Relaxed structures: Ag3Sn with Cu on 4 of 18 Ag sites and Pb on 3 of 6 Sn sites

The cell and atoms relaxed within their starting symmetry. The learned potential PET-MAD chose the sites of any additives.

The crystal (Ag14Cu4Pb3Sn3), relaxed in r2SCAN:
24
Lattice="6.932 -0.0427 0.0917 3.1438 7.0197 0.1535 0.67 1.7476 9.1537" pbc="T T T"
Ag 4.394 5.136 0.37
Ag 2.278 3.188 0.615
Pb 6.29 2.858 1.194
Ag 4.017 0.965 1.285
Ag 1.237 0.642 1.828
Sn 9.053 5.832 2.282
Ag 6.213 5.524 2.698
Ag 4.034 3.57 2.878
Ag 8.161 3.277 3.535
Ag 6.163 1.19 4.078
Pb 3.03 1.027 4.236
Cu 3.936 5.986 4.185
Cu 8.25 5.714 4.911
Sn 5.961 4.155 5.215
Ag 3.133 3.787 5.602
Cu 7.741 2.242 6.062
Cu 5.169 1.853 6.576
Pb 3.22 6.668 6.857
Ag 6.377 6.675 6.876
Ag 8.018 4.532 7.511
Sn 2.877 2.288 8.04
Ag 5.075 4.268 7.97
Ag 6.964 2.058 8.683
Ag 8.002 7.179 9.087
